Relaxed surfaces of DyIn3O6 (I212121)

Miller indices refer to the conventional cell with roughly a = 10.3 Å, b = 10.3 Å, c = 10.3 Å. A slab's termination, or an adsorbate's site, needn't be the most stable one. Unless it was free, the lattice is the bulk crystal's, which may come from another functional.

A (111) slab (16 Dy, 48 In and 96 O atoms), relaxed in r2SCAN with the first 74 atoms held:
160
Lattice="14.5176 0 0 -7.2466 12.5938 0 0 0 26.3629" pbc="T T F"
O 10.641 6.484 10.839
O 7.54 0.076 10.885
O 3.62 5.933 10.886
O 1.974 3.424 11.127
O -5.23 9.217 11.108
O 3.367 12.553 11.05
O 0.265 6.25 11.17
O -1.904 9.257 11.162
O 1.674 9.7 11.157
In 5.668 1.173 11.512
In 10.66 4.33 11.501
Dy -1.806 7.056 11.49
In 5.453 7.055 11.49
Dy 2.081 7.491 11.483
In -0.244 10.639 11.483
In -0.048 4.155 11.695
In -3.593 10.548 11.666
In 3.696 10.48 11.655
In 7.24 4.188 11.755
In 12.485 0.919 11.873
In 1.818 1.334 11.896
Dy 9.077 1.333 11.895
In 3.892 4.046 11.903
Dy 8.826 7.195 11.902
In 7.506 10.356 11.885
O -0.247 2.044 12.191
O 5.652 11.38 12.163
O -5.352 11.792 12.161
O 4.006 8.402 12.343
O -1.97 11.836 12.336
O 11.02 2.446 12.441
O -2.004 4.936 12.373
O 3.882 1.85 12.466
O 6.901 8.31 12.472
O 5.618 5.251 12.744
O 7.133 2.221 12.76
O 9 5.072 12.761
O 0.028 10.314 13.602
O 1.618 7.421 13.655
O -1.707 7.485 13.674
O 3.382 10.689 13.805
O 0.281 4.281 13.851
O -3.639 10.138 13.851
O 3.355 4.164 14.016
O 9.276 0.828 14.074
O 12.601 0.868 14.128
O 1.662 1.311 14.123
O 9.232 7.629 14.093
O 7.524 10.455 14.136
In -0.256 2.25 14.449
Dy -5.178 11.696 14.449
In -1.59 5.378 14.478
In 3.401 8.535 14.467
In -1.806 11.26 14.456
Dy 5.453 11.261 14.456
In 3.684 2.092 14.621
In 10.913 2.159 14.632
In -0.018 8.393 14.721
In 7.211 8.36 14.661
In 5.226 5.124 14.839
In 7.493 1.967 14.851
Dy 1.818 5.538 14.861
In 9.077 5.539 14.862
In -3.367 8.251 14.869
Dy 1.567 11.4 14.868
O 5.639 2.992 15.129
O 9.153 3.403 15.127
O 7.012 6.249 15.157
O 3.993 0.013 15.309
O -1.982 3.448 15.302
O 5.255 9.141 15.339
O -3.377 6.055 15.432
O 3.761 6.651 15.407
O -0.358 12.515 15.438
O -0.108 1.986 7.748
O 5.548 11.515 7.765
O -5.49 11.683 7.763
O 3.481 2.2 7.996
O 7.441 8.414 8.026
O 10.851 1.818 8.123
O 7.437 2.037 8.099
O 5.424 5.132 8.101
O 8.907 5.439 8.137
O 2.022 5.122 8.226
O -3.788 8.3 8.198
O 1.918 11.771 8.254
Dy 5.439 2.918 8.487
Dy 9.254 3.24 8.479
In 7.047 6.445 8.54
In 7.248 12.582 8.579
In 3.304 0.178 8.703
In 12.695 2.738 8.701
In 10.792 6.306 8.732
In 5.765 9.623 8.682
In 7.308 0.02 8.775
Dy 1.555 2.969 8.793
In 3.692 6.229 8.762
Dy -5.438 9.741 8.789
In 3.924 12.416 8.849
In 0.346 6.112 9.005
In -2.087 9.245 8.996
In 1.822 9.828 9.006
O -1.487 7.115 9.07
O 1.902 7.723 9.081
O -0.331 10.395 9.057
O 11.246 4.282 9.282
O 5.318 0.69 9.367
O 5.184 7.636 9.356
O -0.379 4.124 9.542
O 3.884 10.201 9.534
O -3.466 10.832 9.502
O 1.665 0.938 9.833
O 12.89 0.935 9.817
O 7.242 10.643 9.815
O 8.886 3.219 10.646
O 5.557 3.273 10.666
O 7.272 6.099 10.656
O -0.125 6.45 15.727
O 1.742 9.271 15.723
O -1.637 9.445 15.703
O 0.018 1.93 16.541
O -5.603 11.564 16.614
O 5.635 11.673 16.604
O 3.379 2.35 16.743
O 10.81 1.773 16.773
O 7.596 8.493 16.782
O 2.124 5.063 17.096
O -3.906 8.257 17.051
O 1.906 11.932 17.086
O 7.546 2.093 17.208
O 5.34 5.021 17.23
O 8.787 5.526 17.226
Dy 5.422 2.804 17.342
Dy 9.363 3.341 17.345
In 6.924 6.53 17.3
In 3.411 0.071 17.529
In 12.714 2.909 17.494
In 3.627 6.519 17.545
In 5.667 9.617 17.549
In -3.362 6.282 17.553
In -0.143 12.465 17.57
In 3.975 12.448 17.686
Dy 1.479 2.922 17.767
In 0.232 6.224 17.825
In -1.959 9.334 17.808
In 1.85 9.7 17.824
Dy -5.459 9.811 17.841
In 7.238 12.569 17.86
O 11.195 4.312 18.117
O 5.325 0.748 18.18
O -0.269 4.236 18.229
O -1.574 7.282 18.249
O 1.863 7.592 18.212
O 5.302 7.594 18.168
O -0.137 10.402 18.184
O 3.78 10.37 18.272
O -3.445 10.694 18.283
O 1.759 0.916 18.616
O 12.743 1.049 18.598
O 7.188 10.578 18.687

A (010) slab (8 Dy, 24 In and 48 O atoms), relaxed in r2SCAN with the first 32 atoms held:
80
Lattice="10.2568 0 0 0 10.2742 0 0 0 28.1112" pbc="T T F"
O 3.941 1.163 12.438
O 6.315 3.974 12.438
O 1.235 6.193 12.48
O 9.022 9.219 12.48
O 1.079 1.6 12.816
O 9.178 3.537 12.816
O 3.971 6.689 12.797
O 6.286 8.722 12.797
O 8.65 6.383 12.861
O 1.607 9.028 12.861
O 6.706 1.226 12.953
O 3.551 3.911 12.953
In 5.128 2.569 13.703
Dy 0 7.706 13.704
Dy 2.564 0.363 14.056
Dy 7.693 4.774 14.056
In 2.564 5.45 14.056
In 7.693 9.961 14.056
In 0 2.569 14.408
Dy 5.128 7.706 14.407
O 8.679 1.226 15.159
O 1.578 3.911 15.159
O 4.05 1.6 15.295
O 6.207 3.537 15.295
O 6.735 6.383 15.25
O 1.158 6.689 15.314
O 9.099 8.722 15.314
O 3.522 9.028 15.25
O 3.894 6.193 15.631
O 6.363 9.219 15.631
O 1.187 1.163 15.673
O 9.07 3.974 15.673
O 4.374 8.735 7.881
Dy 2.904 9.769 9.037
Dy 0.381 2.777 9.225
In 5.162 7.557 9.309
In 8.046 10.204 9.517
O 2.077 1.456 9.581
O 7.376 8.383 9.58
O 9.63 1.015 9.992
O 3.522 6.4 10.007
O 8.907 3.874 10.094
O 6.658 1.219 10.177
O 1.306 8.837 10.156
O 4.564 3.31 10.306
O 1.362 3.937 10.596
O 6.264 6.317 10.598
O 4.192 9.124 10.657
In 2.892 2.629 11.262
In 7.527 2.805 11.284
In 4.688 5.087 11.316
In 2.583 7.599 11.422
In 0.47 10.258 11.527
In 5.502 0.118 11.599
In 10.093 4.904 11.597
In 7.562 7.598 11.56
In 4.965 0.233 16.514
In 0.374 5.02 16.512
In 5.599 5.153 16.584
In 2.434 7.813 16.551
In 7.712 7.813 16.689
In 9.817 0.05 16.795
In 2.399 2.332 16.827
In 8.021 2.508 16.849
O 6.491 1.2 17.515
O 9.321 6.288 17.454
O 1.135 9.094 17.514
O 9.692 1.827 17.805
O 1.529 3.918 17.934
O 3.779 1.263 18.017
O 6.434 6.574 17.955
O 4.501 4.122 18.119
O 8.65 9.011 18.104
O 7.205 3.681 18.53
O 2.248 7.028 18.531
In 2.917 5.208 18.594
In 0.034 7.854 18.802
Dy 5.509 2.36 18.886
Dy 8.032 5.643 19.074
O 9.503 6.676 20.231

A (110) slab (8 Dy, 24 In and 48 O atoms), relaxed in r2SCAN with the first 33 atoms held:
80
Lattice="8.8977 0 0 2.9859 8.3817 0 0 0 28.6791" pbc="T T F"
O 7.894 0.803 11.596
In 4.673 2.852 11.554
O 9.815 4.957 11.646
In 10.597 7.068 11.554
O 6.787 3.371 11.724
Dy 1.29 0.91 11.803
O 3.899 4.202 13.053
O 6.626 6.09 13.163
In 7.259 8.258 13.151
O 9.537 2.417 13.334
In 7.387 2.046 13.354
In 4.471 6.317 13.433
O 5.231 1.759 13.461
Dy 1.707 4.342 13.629
O 11.18 6.566 13.629
O 2.167 0.018 13.738
In 4.663 3.289 14.941
O 8.069 0.736 14.999
O 6.89 3.407 15.042
O 8.079 7.628 15.019
In 1.297 1.321 15.19
In 7.221 5.537 15.19
O 9.338 5.134 15.338
O 2.561 3.126 15.381
O 4.962 5.431 15.36
In 10.197 7.192 15.439
O 2.232 0.063 16.642
Dy 7.21 1.948 16.751
O 4.923 2.152 16.751
In 4.422 0.007 16.947
O 2.549 6.143 16.919
O 9.382 2.308 17.046
In 1.555 4.209 17.025
O 2.079 3.406 7.756
O 5.362 4.723 7.835
O 8.514 7.254 7.949
O 3.762 7.701 7.861
O 7.971 1.408 8.045
In 10.54 7.773 8.001
In 1.296 1.397 8.055
In 7.227 5.596 8.053
O 3.377 1.026 8.171
In 4.157 2.994 8.26
O 8.207 4.304 9.322
Dy 4.27 6.159 9.369
O 10.846 6.352 9.508
In 4.491 0.068 9.688
O 5.529 1.957 9.653
In 10.377 4.219 9.653
O 6.424 6.562 9.79
In 7.603 2.276 9.95
O 0.923 2.169 10.047
O 3.653 4.079 10.079
Dy 7.644 5.399 11.326
O 3.475 1.05 11.393
O 3.959 7.075 11.417
O 8.498 7.521 11.468
In 4.646 6.429 17.19
O 6.898 6.292 17.252
O 9.587 8.222 17.332
Dy 1.675 1.199 18.601
O 6.883 3.016 18.659
O 9.374 5.263 18.662
In 4.659 2.887 18.823
O 2.567 3.303 18.753
O 4.948 5 18.826
O 3.879 0.743 18.931
In 10.563 7.039 18.872
O 3.735 7.589 18.968
Dy 7.197 5.18 19.245
O 6.788 0.022 20.301
In 10.101 4.027 20.344
O 9.541 1.93 20.398
In 7.435 2.158 20.546
In 4.347 6.219 20.453
O 6.307 6.794 20.711
Dy 4.74 0.205 20.787
O 2.417 5.69 20.753
O 5.264 2.312 20.863
O 8.102 4.156 21.005

A (011) slab (8 Dy, 24 In and 48 O atoms), relaxed in r2SCAN with the first 33 atoms held:
80
Lattice="8.8977 0 0 -2.9659 8.3888 0 0 0 28.6115" pbc="T T F"
O 2.263 0.36 11.492
In 4.451 0.067 11.61
In 7.388 4.145 11.567
O 3.64 8.108 11.672
In 1.279 2.241 11.852
O 0.675 4.39 11.904
O -2.069 6.228 11.898
In 7.201 1.2 13.163
O 4.942 1.295 13.34
O 3.801 5.505 13.312
O 0.913 7.071 13.253
In 4.624 3.405 13.42
Dy -1.278 7.64 13.42
O 2.529 3.001 13.499
O 6.879 3.329 13.528
O 0.42 1.127 13.586
In 1.687 5.099 13.677
O 6.87 0.009 14.935
O 6.551 6.424 14.941
In 1.677 8.252 14.987
In 1.535 2.129 15.229
O 0.489 4.045 15.167
O 2.541 0.163 15.347
In 4.401 6.257 15.272
O 4.909 4.113 15.473
Dy 7.202 4.345 15.484
O 2.245 6.206 15.575
In -1.689 7.486 16.817
O 4.903 0.865 16.875
O 0.464 1.198 16.887
O 2.536 3.206 16.882
Dy 7.19 0.763 17.052
In 1.287 4.998 17.052
O 3.553 2.235 7.715
O 0.795 4.117 7.746
O 3.335 7.805 7.836
O 5.644 4.492 7.874
In -1.268 3.91 7.985
In 1.461 2.054 8.149
In 4.619 6.283 8.101
Dy 4.255 0.196 8.17
O -0.952 8.384 8.227
O 8.166 1.922 8.251
In 4.275 3.26 9.428
O 3.512 5.305 9.621
In 7.237 0.747 9.718
O -1.016 5.096 9.687
O 5.549 7.402 9.651
Dy 1.299 4.968 9.769
O 5.163 1.329 9.854
O 0.987 7.167 9.93
O 2.16 2.866 10.037
In -1.246 7.262 9.997
O 8.049 2.083 11.23
O 5.207 3.871 11.311
Dy 4.671 6.13 11.387
O -0.821 5.566 17.227
In 4.634 3.016 17.273
O 6.854 2.965 17.258
O 5.071 6.997 17.26
O 2.127 6.335 18.499
O -0.698 8.173 18.524
Dy 1.697 1.995 18.644
O 0.654 3.91 18.926
O 5.255 4.544 18.873
In 1.443 8.385 18.859
In -1.458 4.242 18.96
O 6.559 0.199 19.114
O 3.869 2.104 19.224
In 4.204 6.417 19.202
In 1.205 5.556 20.338
O -0.914 5.53 20.537
In -1.301 7.589 20.518
In 7.812 0.966 20.617
O 0.958 1.264 20.611
O 6.775 2.737 20.618
Dy 4.68 3.45 20.634
O 5.459 7.32 20.687
O 3.165 5.009 20.761
O 0.85 7.647 20.784
